Relaxed crystal structures

MgZn3Se4 (P-43m), relaxed in r2SCANh:
{"group": "P-43m", "cell": {"a": 5.736}, "sites": [["Mg", "1a", 0, 0, 0], ["Zn", "3c", 0, 0.5, 0.5], ["Se", "4e", 0.2561, 0.2561, 0.2561]]}

Mg3Zn12SnSe16 (I-43m), relaxed in r2SCANh:
{"group": "I-43m", "cell": {"a": 11.568}, "sites": [["Sn", "2a", 0, 0, 0], ["Mg", "6b", 0, 0.5, 0.5], ["Zn", "24g", 0.2536, 0.2536, 0.0001], ["Se", "8c", 0.141, 0.141, 0.141], ["Se", "24g", 0.6259, 0.6259, 0.1291]]}

Mg3Zn12GeSe16 (I-43m), relaxed in r2SCANh:
{"group": "I-43m", "cell": {"a": 11.524}, "sites": [["Ge", "2a", 0, 0, 0], ["Mg", "6b", 0, 0.5, 0.5], ["Zn", "24g", 0.2518, 0.2518, -0.0001], ["Se", "8c", 0.1346, 0.1346, 0.1346], ["Se", "24g", 0.627, 0.627, 0.1286]]}

Mg2Zn9GaSe12 (Pm), relaxed in HSEsol:
{"group": "Pm", "cell": {"a": 14.013, "b": 8.068, "c": 9.836, "beta": 89.92}, "sites": [["Ga", "1a", -0.0027, 0, 0.8482], ["Ga", "1b", 0.4981, 0.5, -0.0015], ["Mg", "1a", 0.6676, 0, 0.3376], ["Mg", "1b", 0.1657, 0.5, 0.3289], ["Mg", "1a", 0.3307, 0, 0.6585], ["Mg", "1b", 0.8342, 0.5, 0.6636], ["Zn", "1b", 0.0019, 0.5, 0.0056], ["Zn", "1a", 0.4962, 0, 0.0022], ["Zn", "2c", 0.2525, 0.2474, 0.0034], ["Zn", "2c", 0.7497, 0.2565, 0.0079], ["Zn", "1b", 0.6699, 0.5, 0.3332], ["Zn", "1a", 0.1548, 0, 0.327], ["Zn", "2c", 0.9228, 0.2369, 0.3287], ["Zn", "2c", 0.4146, 0.2476, 0.329], ["Zn", "1b", 0.3344, 0.5, 0.6621], ["Zn", "1a", 0.8357, 0, 0.6725], ["Zn", "2c", 0.582, 0.2515, 0.6657], ["Zn", "2c", 0.084, 0.2533, 0.6684], ["Se", "1a", -0.0011, 0, 0.2275], ["Se", "1a", 0.8119, 0, 0.9221], ["Se", "2c", 0.0922, 0.2645, 0.919], ["Se", "1b", 0.5003, 0.5, 0.2451], ["Se", "1b", 0.3372, 0.5, 0.9165], ["Se", "2c", 0.5807, 0.2548, 0.9197], ["Se", "1a", 0.6651, 0, 0.5961], ["Se", "1a", 0.4974, 0, 0.2483], ["Se", "2c", 0.7528, 0.2562, 0.2539], ["Se", "1b", 0.1696, 0.5, 0.587], ["Se", "1b", 0.9941, 0.5, 0.2518], ["Se", "2c", 0.2519, 0.241, 0.2492], ["Se", "1a", 0.3345, 0, 0.9176], ["Se", "1a", 0.1605, 0, 0.5771], ["Se", "2c", 0.4196, 0.2571, 0.5775], ["Se", "1b", 0.8342, 0.5, 0.9232], ["Se", "1b", 0.6609, 0.5, 0.5818], ["Se", "2c", 0.9189, 0.244, 0.5787]]}

Mg2Zn9GaSe12 (Pm), relaxed in r2SCANh:
{"group": "Pm", "cell": {"a": 14.089, "b": 8.11, "c": 9.898, "beta": 89.94}, "sites": [["Ga", "1a", -0.0027, 0, 0.849], ["Ga", "1b", 0.4981, 0.5, -0.0017], ["Mg", "1a", 0.6677, 0, 0.3376], ["Mg", "1b", 0.1659, 0.5, 0.3291], ["Mg", "1a", 0.3312, 0, 0.6589], ["Mg", "1b", 0.8341, 0.5, 0.6642], ["Zn", "1b", 0.0022, 0.5, 0.0055], ["Zn", "1a", 0.4961, 0, 0.0023], ["Zn", "2c", 0.2523, 0.2472, 0.0032], ["Zn", "2c", 0.75, 0.2564, 0.0081], ["Zn", "1b", 0.6703, 0.5, 0.3332], ["Zn", "1a", 0.1552, 0, 0.3271], ["Zn", "2c", 0.9229, 0.2375, 0.329], ["Zn", "2c", 0.4145, 0.2473, 0.3287], ["Zn", "1b", 0.3345, 0.5, 0.6615], ["Zn", "1a", 0.8366, 0, 0.673], ["Zn", "2c", 0.5822, 0.2514, 0.6652], ["Zn", "2c", 0.0841, 0.2528, 0.6679], ["Se", "1a", -0.001, 0, 0.2297], ["Se", "1a", 0.8118, 0, 0.9223], ["Se", "2c", 0.0923, 0.2646, 0.9184], ["Se", "1b", 0.5004, 0.5, 0.2446], ["Se", "1b", 0.3374, 0.5, 0.9161], ["Se", "2c", 0.5805, 0.255, 0.9194], ["Se", "1a", 0.6655, 0, 0.5955], ["Se", "1a", 0.4977, 0, 0.2482], ["Se", "2c", 0.7526, 0.2559, 0.2539], ["Se", "1b", 0.1696, 0.5, 0.5866], ["Se", "1b", 0.9947, 0.5, 0.2515], ["Se", "2c", 0.2519, 0.2416, 0.2488], ["Se", "1a", 0.3345, 0, 0.9173], ["Se", "1a", 0.1615, 0, 0.5769], ["Se", "2c", 0.4196, 0.2567, 0.5772], ["Se", "1b", 0.8343, 0.5, 0.9231], ["Se", "1b", 0.6613, 0.5, 0.5817], ["Se", "2c", 0.9187, 0.2451, 0.5787]]}

Mg5Zn21Ga2Se28 (Cm), relaxed in r2SCANh:
{"group": "Cm", "cell": {"a": 24.32, "b": 8.105, "c": 17.197, "beta": 128.88}, "sites": [["Ga", "2a", 0.0184, 0, 0.9286], ["Ga", "2a", 0.1396, 0, 0.5673], ["Mg", "2a", 0.2872, 0, 0.1425], ["Mg", "2a", 0.4301, 0, 0.7141], ["Mg", "2a", 0.5708, 0, 0.2823], ["Mg", "2a", 0.716, 0, 0.8589], ["Mg", "2a", 0.856, 0, 0.4309], ["Zn", "2a", -0.0008, 0.5, 0.0023], ["Zn", "2a", 0.1391, 0.5, 0.5681], ["Zn", "2a", 0.2869, 0.5, 0.1454], ["Zn", "2a", 0.4301, 0.5, 0.7197], ["Zn", "2a", 0.568, 0.5, 0.276], ["Zn", "2a", 0.717, 0.5, 0.8613], ["Zn", "2a", 0.8557, 0.5, 0.4268], ["Zn", "4b", 0.179, 0.2506, 0.2155], ["Zn", "4b", 0.3194, 0.2431, 0.7877], ["Zn", "4b", 0.4633, 0.2481, 0.3575], ["Zn", "4b", 0.6079, 0.2456, 0.9317], ["Zn", "4b", 0.7487, 0.2528, 0.4977], ["Zn", "4b", 0.8978, 0.2379, 0.0754], ["Zn", "4b", 0.0351, 0.254, 0.64], ["Se", "2a", 0.9671, 0, 0.1023], ["Se", "2a", 0.8769, 0, 0.8059], ["Se", "4b", 0.0739, 0.2603, 0.0408], ["Se", "2a", 0.1079, 0, 0.6764], ["Se", "2a", 0.0358, 0, 0.3929], ["Se", "4b", 0.2108, 0.2442, 0.6048], ["Se", "2a", 0.2493, 0, 0.2517], ["Se", "2a", 0.1761, 0, 0.9596], ["Se", "4b", 0.3605, 0.258, 0.1809], ["Se", "2a", 0.392, 0, 0.823], ["Se", "2a", 0.319, 0, 0.532], ["Se", "4b", 0.5033, 0.2552, 0.7492], ["Se", "2a", 0.5342, 0, 0.3935], ["Se", "2a", 0.4597, 0, 0.1025], ["Se", "4b", 0.6442, 0.257, 0.3227], ["Se", "2a", 0.6799, 0, 0.9686], ["Se", "2a", 0.6061, 0, 0.6753], ["Se", "4b", 0.7881, 0.257, 0.897], ["Se", "2a", 0.8189, 0, 0.5407], ["Se", "2a", 0.7488, 0, 0.2481], ["Se", "4b", 0.9295, 0.2556, 0.4649]]}
